Relaxed crystal structures

NaRu4O8 (I4/m), relaxed in r2SCAN:
{"group": "I4/m", "cell": {"a": 9.408, "c": 3.082}, "sites": [["Na", "2a", 0, 0, 0], ["Ru", "8h", 0.1591, 0.319, 0], ["O", "8h", 0.0495, 0.6627, 0], ["O", "8h", 0.3233, 0.6304, 0]]}

SrRu4O8 (I4/m), relaxed in r2SCAN:
{"group": "I4/m", "cell": {"a": 9.455, "c": 3.147}, "sites": [["Sr", "2a", 0, 0, 0], ["Ru", "8h", 0.1552, 0.3216, 0], ["O", "8h", 0.05, 0.665, 0], ["O", "8h", 0.3213, 0.6301, 0]]}

NaSrRu8O16 (P4/m), relaxed in r2SCAN:
{"group": "P4/m", "cell": {"a": 9.445, "c": 3.114}, "sites": [["Na", "1a", 0, 0, 0], ["Sr", "1d", 0.5, 0.5, 0.5], ["Ru", "4j", 0.1562, 0.3195, 0], ["Ru", "4k", 0.6576, 0.8216, 0.5], ["O", "4j", 0.0494, 0.6648, 0], ["O", "4k", 0.5495, 0.1636, 0.5], ["O", "4j", 0.3229, 0.6301, 0], ["O", "4k", 0.8211, 0.1311, 0.5]]}

CaRu4O8 (I4/m), relaxed in r2SCAN:
{"group": "I4/m", "cell": {"a": 9.367, "c": 3.115}, "sites": [["Ca", "2a", 0, 0, 0], ["Ru", "8h", 0.155, 0.3195, 0], ["O", "8h", 0.0508, 0.6646, 0], ["O", "8h", 0.3277, 0.6281, 0]]}

Na2SrRu12O24 (I4/m), relaxed in r2SCAN:
{"group": "I4/m", "cell": {"a": 9.45, "c": 9.295}, "sites": [["Sr", "2a", 0, 0, 0], ["Na", "4e", 0, 0, 0.347], ["Ru", "8h", 0.1624, 0.3174, 0], ["Ru", "16i", 0.1557, 0.3217, 0.3351], ["O", "8h", 0.0452, 0.6681, 0], ["O", "16i", 0.0512, 0.6614, 0.3335], ["O", "8h", 0.3203, 0.6266, 0], ["O", "16i", 0.3227, 0.633, 0.3313]]}

NaRu3IrO8 (Cm), relaxed in r2SCAN:
{"group": "Im", "cell": {"a": 9.641, "b": 3.119, "c": 9.634, "beta": 90.22}, "sites": [["Na", "2a", 0, 0, 0], ["Ir", "2a", 0.1578, 0, 0.3538], ["Ru", "2a", 0.6961, 0, 0.1798], ["Ru", "2a", 0.8682, 0, 0.683], ["Ru", "2a", 0.3301, 0, 0.8569], ["O", "2a", 0.0674, 0, 0.6848], ["O", "2a", 0.3546, 0, 0.0598], ["O", "2a", 0.956, 0, 0.3546], ["O", "2a", 0.6694, 0, 0.9804], ["O", "2a", 0.3325, 0, 0.6498], ["O", "2a", 0.3671, 0, 0.3232], ["O", "2a", 0.6906, 0, 0.386], ["O", "2a", 0.6624, 0, 0.7166]]}
